Relaxed structures from a DFT study of atomic F adsorbed on bare bixbyite In2O3(111)

They can include metastable forms and reference structures, such as a clean host or a free molecule. Learned potentials proposed many of the starting structures, and made any amorphous part.

A slab (FIn48O72, net moment 1 μB), relaxed in r2SCAN+rVV10 with the first 40 atoms held:
121
Lattice="14.3236 0 0 -7.1618 12.4046 0 0 0 25" pbc="T T F"
O -0.072 6.263 5
O 1.769 9.211 5
O -1.705 9.331 5
O 3.417 6.011 5.369
O -3.668 6.436 5.37
O 0.243 12.359 5.369
O 10.505 0.03 5.508
O 8.788 2.981 5.468
O 1.933 3.287 5.507
O 5.347 3.3 5.468
O 7.343 6.12 5.468
O 9.039 9.083 5.508
In -0.003 8.268 5.784
In 6.966 1.944 5.857
In 9.152 5.06 5.857
In 5.36 5.396 5.857
In -1.804 5.543 5.966
In 3.259 8.071 5.965
In -1.462 11.191 5.966
In 10.611 2.016 6.104
In 3.6 2.203 6.105
In 1.517 5.307 6.093
In 7.268 8.181 6.105
In -3.327 8.433 6.094
In 1.802 11.065 6.093
In 0.326 2.225 6.333
In -5.4 11.005 6.333
In 5.066 11.575 6.333
O 1.904 0.682 6.372
O 12.775 1.308 6.37
O 6.798 10.41 6.373
O 5.116 0.781 6.595
O 11.085 4.04 6.595
O 5.277 7.579 6.595
O -0.346 4.232 6.854
O 3.665 9.989 6.854
O -3.326 10.585 6.854
O 1.596 7.308 7.069
O -1.633 7.364 7.07
O 0.03 10.133 7.069
O 7.198 2.226 7.944
O 8.805 5.189 7.942
O 5.447 5.054 7.955
O 10.525 1.825 8.225
O 3.475 2.381 8.233
O 7.485 8.213 8.233
O 1.981 11.642 8.335
O 1.924 4.86 8.379
O -3.917 8.3 8.364
O 0.278 1.964 8.483
O -5.6 11.139 8.475
O 5.283 11.677 8.473
In 5.596 7.119 8.741
In 2.051 0.831 8.809
In 5.363 1.273 8.783
In 10.532 3.997 8.752
In 6.852 10.219 8.806
In 12.55 1.328 8.902
In -0.01 4.116 8.986
In 7.155 4.161 8.966
In -3.575 10.335 8.972
In 3.568 10.356 8.973
In 8.684 1.169 9.101
In 1.737 6.912 9.122
In -2.045 7.446 9.117
In 0.304 10.469 9.126
In 3.79 4.274 9.193
In 8.974 6.984 9.183
O -0.315 6.267 9.481
O 1.913 8.999 9.486
O -1.579 9.527 9.464
O 12.378 3.351 9.64
O 5.179 9.029 9.558
O -3.263 12.375 9.576
O 6.835 0.056 9.733
O 10.864 5.885 9.709
O 3.804 6.451 9.713
O 5.513 3.123 9.984
O 8.862 3.314 9.952
O 7.093 6.097 9.983
O 1.652 0.932 10.861
O 7.088 10.564 10.886
O 12.618 0.856 10.996
O 9.075 0.84 11.112
O 0.328 4.026 11.107
O -3.83 10.104 11.1
O 3.557 10.683 11.125
O 9.203 7.51 11.335
O 3.241 4.218 11.351
O 0.368 10.22 11.478
In -0.332 6.037 11.617
O 1.546 6.957 11.579
O -1.904 7.591 11.577
In 2.1 9.106 11.638
In -1.747 9.682 11.603
In 10.726 6.087 11.839
In 3.704 6.229 11.841
In 5.355 9.516 11.751
In -3.77 12.253 11.849
In -1.571 2.941 11.908
In 7.268 0.017 11.964
In 1.809 2.745 11.984
In 8.946 2.912 12.043
In 8.631 9.499 11.967
In 0.06 0.045 12.076
In 10.792 0.189 12.129
In 5.208 3.176 12.09
In 7.357 6.324 12.082
O -1.945 4.98 12.445
O 3.823 8.218 12.435
O -1.806 11.604 12.415
O 7.013 2.136 12.476
O 8.982 5.002 12.479
O 5.541 5.278 12.467
O 3.667 1.839 12.585
O 10.858 2.269 12.649
O 6.922 8.328 12.564
O 0.064 1.998 12.938
O -5.458 11.369 12.915
O 5.385 11.475 12.946
F 1.868 11.929 13.3

A slab (FIn48O72, net moment 1 μB), relaxed in r2SCAN+rVV10 with the first 40 atoms held:
121
Lattice="14.3236 0 0 -7.1618 12.4046 0 0 0 25" pbc="T T F"
O -0.072 6.263 5
O 1.769 9.211 5
O -1.705 9.331 5
O 3.417 6.011 5.369
O -3.668 6.436 5.37
O 0.243 12.359 5.369
O 10.505 0.03 5.508
O 8.788 2.981 5.468
O 1.933 3.287 5.507
O 5.347 3.3 5.468
O 7.343 6.12 5.468
O 9.039 9.083 5.508
In -0.003 8.268 5.784
In 6.966 1.944 5.857
In 9.152 5.06 5.857
In 5.36 5.396 5.857
In -1.804 5.543 5.966
In 3.259 8.071 5.965
In -1.462 11.191 5.966
In 10.611 2.016 6.104
In 3.6 2.203 6.105
In 1.517 5.307 6.093
In 7.268 8.181 6.105
In -3.327 8.433 6.094
In 1.802 11.065 6.093
In 0.326 2.225 6.333
In -5.4 11.005 6.333
In 5.066 11.575 6.333
O 1.904 0.682 6.372
O 12.775 1.308 6.37
O 6.798 10.41 6.373
O 5.116 0.781 6.595
O 11.085 4.04 6.595
O 5.277 7.579 6.595
O -0.346 4.232 6.854
O 3.665 9.989 6.854
O -3.326 10.585 6.854
O 1.596 7.308 7.069
O -1.633 7.364 7.07
O 0.03 10.133 7.069
O 5.435 5.037 7.947
O 8.798 5.125 7.945
O 7.22 2.195 7.954
O 10.516 1.819 8.231
O 3.464 2.38 8.234
O 7.481 8.205 8.228
O -3.913 8.298 8.343
O 1.934 4.862 8.361
O 1.98 11.64 8.378
O 0.312 1.982 8.476
O -5.599 11.142 8.473
O 5.31 11.666 8.481
In 5.361 1.295 8.737
In 2.044 0.824 8.804
In 12.57 1.364 8.8
In 10.536 4.007 8.783
In 5.598 7.124 8.755
In 6.884 10.207 8.9
In 0 4.138 8.968
In 7.146 4.123 8.972
In -3.601 10.319 8.975
In 3.59 10.338 8.982
In 1.736 6.91 9.115
In 8.971 6.938 9.108
In -2.056 7.432 9.131
In 0.294 10.452 9.124
In 8.721 1.144 9.191
In 3.789 4.282 9.185
O -0.3 6.266 9.456
O 1.88 8.999 9.48
O -1.605 9.567 9.49
O -3.247 12.383 9.545
O -1.926 3.395 9.57
O 5.212 9.041 9.622
O 6.828 0.071 9.714
O 10.846 5.89 9.749
O 3.797 6.462 9.71
O 5.498 3.102 9.984
O 8.86 3.207 9.979
O 7.047 6.035 9.962
O 12.679 0.97 10.849
O 1.639 0.838 10.895
O 7.243 10.519 10.985
O 0.333 4.024 11.092
O 9.064 7.466 11.129
O -3.898 10.188 11.133
O 3.499 10.68 11.106
O 3.222 4.215 11.342
O 9.044 0.695 11.351
O -1.854 7.604 11.462
In -0.341 6.042 11.596
O 1.542 6.953 11.567
In 2.084 9.098 11.616
In -1.804 9.66 11.641
O 0.349 10.261 11.576
In -3.74 12.297 11.73
In 7.072 0.082 11.841
In -1.561 3.003 11.843
In 3.693 6.25 11.841
In 5.374 9.586 11.886
In 14.252 0.028 12.044
In 11.039 0.197 11.985
In 1.785 2.721 11.969
In 10.687 6.246 11.979
In 8.959 2.909 12.085
In 5.171 3.216 12.084
In 7.339 6.312 12.067
In 8.707 9.32 12.102
O -1.962 5.022 12.421
O 3.804 8.236 12.446
O -1.873 11.598 12.442
O 6.974 2.149 12.467
O 8.955 4.989 12.455
O 5.507 5.285 12.479
O 3.655 1.829 12.56
O 10.894 2.257 12.582
O 6.896 8.289 12.621
O 0.049 1.976 12.904
O 5.406 11.47 12.931
F -5.439 11.401 13.03
O -4.264 7.981 13.191

A slab (FIn48O72, net moment 1 μB), relaxed in r2SCAN+rVV10 with the first 40 atoms held:
121
Lattice="14.3236 0 0 -7.1618 12.4046 0 0 0 25" pbc="T T F"
O -0.072 6.263 5
O 1.769 9.211 5
O -1.705 9.331 5
O 3.417 6.011 5.369
O -3.668 6.436 5.37
O 0.243 12.359 5.369
O 10.505 0.03 5.508
O 8.788 2.981 5.468
O 1.933 3.287 5.507
O 5.347 3.3 5.468
O 7.343 6.12 5.468
O 9.039 9.083 5.508
In -0.003 8.268 5.784
In 6.966 1.944 5.857
In 9.152 5.06 5.857
In 5.36 5.396 5.857
In -1.804 5.543 5.966
In 3.259 8.071 5.965
In -1.462 11.191 5.966
In 10.611 2.016 6.104
In 3.6 2.203 6.105
In 1.517 5.307 6.093
In 7.268 8.181 6.105
In -3.327 8.433 6.094
In 1.802 11.065 6.093
In 0.326 2.225 6.333
In -5.4 11.005 6.333
In 5.066 11.575 6.333
O 1.904 0.682 6.372
O 12.775 1.308 6.37
O 6.798 10.41 6.373
O 5.116 0.781 6.595
O 11.085 4.04 6.595
O 5.277 7.579 6.595
O -0.346 4.232 6.854
O 3.665 9.989 6.854
O -3.326 10.585 6.854
O 1.596 7.308 7.069
O -1.633 7.364 7.07
O 0.03 10.133 7.069
O 7.226 2.194 7.954
O 5.452 5.05 7.953
O 8.797 5.134 7.951
O 10.512 1.802 8.23
O 3.471 2.4 8.225
O 7.491 8.207 8.236
O -3.914 8.292 8.35
O 1.936 4.867 8.363
O 1.969 11.619 8.387
O 0.308 1.987 8.469
O -5.603 11.158 8.459
O 5.307 11.662 8.482
In 5.368 1.306 8.738
In 2.048 0.837 8.795
In 12.574 1.356 8.804
In 10.526 3.977 8.758
In 5.61 7.131 8.756
In 6.894 10.218 8.897
In -3.577 10.339 8.947
In -0.003 4.138 8.966
In 7.158 4.128 8.971
In 3.584 10.329 8.988
In 1.741 6.911 9.116
In -2.044 7.447 9.13
In 8.712 1.121 9.196
In 3.795 4.291 9.183
In 8.977 6.956 9.154
In 0.265 10.426 9.151
O 3.918 0.009 9.529
O -0.294 6.267 9.46
O 1.875 8.993 9.495
O -1.931 3.385 9.575
O 5.231 9.046 9.636
O -1.622 9.549 9.556
O 6.823 0.058 9.712
O 10.856 5.859 9.692
O 3.808 6.471 9.708
O 5.509 3.116 9.982
O 8.86 3.195 9.986
O 7.08 6.053 9.977
O 1.623 0.878 10.87
O 12.685 0.949 10.855
O -3.965 10.235 11.008
O 7.256 10.504 10.99
O 0.337 4.024 11.085
O 3.502 10.663 11.109
O 3.233 4.227 11.34
O 9.184 7.418 11.255
O 9.029 0.663 11.358
O -1.903 7.527 11.455
In -0.323 6.034 11.599
O 1.554 6.95 11.586
In 2.075 9.101 11.637
O 0.308 10.216 11.622
In -3.76 12.316 11.721
In 7.049 0.013 11.842
In -1.552 2.97 11.839
In 10.73 6.086 11.846
In 3.705 6.251 11.84
In -1.989 9.589 11.769
In 5.407 9.572 11.902
In 11.033 0.174 11.983
In 1.787 2.732 11.966
In 14.251 0.029 12.072
In 8.943 2.852 12.089
In 5.178 3.207 12.082
In 7.363 6.29 12.075
In 8.796 9.316 12.125
O -1.933 4.977 12.44
O 3.828 8.234 12.442
O -1.92 11.58 12.431
O 6.96 2.107 12.464
O 8.981 4.948 12.472
O 5.529 5.28 12.477
O 3.649 1.846 12.563
O 10.892 2.235 12.573
O 6.982 8.283 12.642
O 0.051 1.988 12.914
O -5.47 11.386 12.939
O 5.398 11.455 12.939
F -3.656 8.875 13.207

A slab (FIn48O72, net moment 1 μB), relaxed in r2SCAN+rVV10 with the first 40 atoms held:
121
Lattice="14.3236 0 0 -7.1618 12.4046 0 0 0 25" pbc="T T F"
O -0.072 6.263 5
O 1.769 9.211 5
O -1.705 9.331 5
O 3.417 6.011 5.369
O -3.668 6.436 5.37
O 0.243 12.359 5.369
O 10.505 0.03 5.508
O 8.788 2.981 5.468
O 1.933 3.287 5.507
O 5.347 3.3 5.468
O 7.343 6.12 5.468
O 9.039 9.083 5.508
In -0.003 8.268 5.784
In 6.966 1.944 5.857
In 9.152 5.06 5.857
In 5.36 5.396 5.857
In -1.804 5.543 5.966
In 3.259 8.071 5.965
In -1.462 11.191 5.966
In 10.611 2.016 6.104
In 3.6 2.203 6.105
In 1.517 5.307 6.093
In 7.268 8.181 6.105
In -3.327 8.433 6.094
In 1.802 11.065 6.093
In 0.326 2.225 6.333
In -5.4 11.005 6.333
In 5.066 11.575 6.333
O 1.904 0.682 6.372
O 12.775 1.308 6.37
O 6.798 10.41 6.373
O 5.116 0.781 6.595
O 11.085 4.04 6.595
O 5.277 7.579 6.595
O -0.346 4.232 6.854
O 3.665 9.989 6.854
O -3.326 10.585 6.854
O 1.596 7.308 7.069
O -1.633 7.364 7.07
O 0.03 10.133 7.069
O 7.207 2.215 7.951
O 5.447 5.046 7.954
O 8.807 5.154 7.952
O 10.522 1.81 8.235
O 3.464 2.395 8.23
O 7.502 8.194 8.225
O 1.914 4.886 8.387
O -3.918 8.29 8.363
O 1.974 11.643 8.351
O 0.281 1.973 8.481
O -5.598 11.139 8.47
O 5.3 11.675 8.459
In 5.606 7.099 8.738
In 2.046 0.832 8.804
In 5.341 1.296 8.759
In 10.529 3.976 8.756
In 6.859 10.209 8.794
In 12.561 1.322 8.899
In 3.578 10.329 8.947
In -0.011 4.131 8.988
In 7.155 4.138 8.971
In -3.579 10.334 8.966
In -2.05 7.437 9.117
In 0.306 10.447 9.13
In 8.695 1.148 9.154
In 3.774 4.295 9.197
In 1.732 6.958 9.151
In 8.978 6.968 9.183
O -0.314 6.28 9.495
O 5.208 9.003 9.529
O -1.59 9.522 9.459
O 12.378 3.348 9.635
O 1.917 9.031 9.557
O -3.268 12.381 9.575
O 6.805 0.069 9.692
O 10.858 5.868 9.708
O 3.798 6.462 9.713
O 5.496 3.13 9.986
O 8.862 3.242 9.977
O 7.103 6.071 9.982
O 1.638 0.94 10.855
O 7.107 10.556 10.87
O 12.627 0.865 10.99
O 3.682 10.716 11.01
O 0.319 4.035 11.109
O -3.848 10.096 11.085
O 8.991 0.738 11.255
O 9.203 7.487 11.339
O 3.218 4.249 11.358
O 0.305 10.284 11.455
In -0.32 6.052 11.637
O 1.529 7.025 11.622
O -1.923 7.58 11.586
In -1.777 9.663 11.599
In 5.382 9.497 11.721
In 7.065 0.064 11.847
In 10.72 6.066 11.84
In 3.646 6.289 11.843
In 2.133 9.328 11.77
In -3.817 12.259 11.839
In -1.579 2.932 11.902
In 1.792 2.758 11.983
In 8.632 9.486 11.966
In 0.057 0.043 12.071
In 10.83 0.125 12.125
In 8.925 2.878 12.075
In 5.157 3.23 12.089
In 7.347 6.311 12.082
O -1.948 4.968 12.443
O 3.823 8.273 12.432
O -1.889 11.586 12.44
O 6.953 2.148 12.472
O 8.968 4.972 12.477
O 5.504 5.319 12.465
O 3.648 1.85 12.573
O 10.841 2.212 12.644
O 6.934 8.316 12.564
O 0.056 1.998 12.939
O -5.469 11.362 12.914
O 5.43 11.441 12.94
F 2.346 11.131 13.207
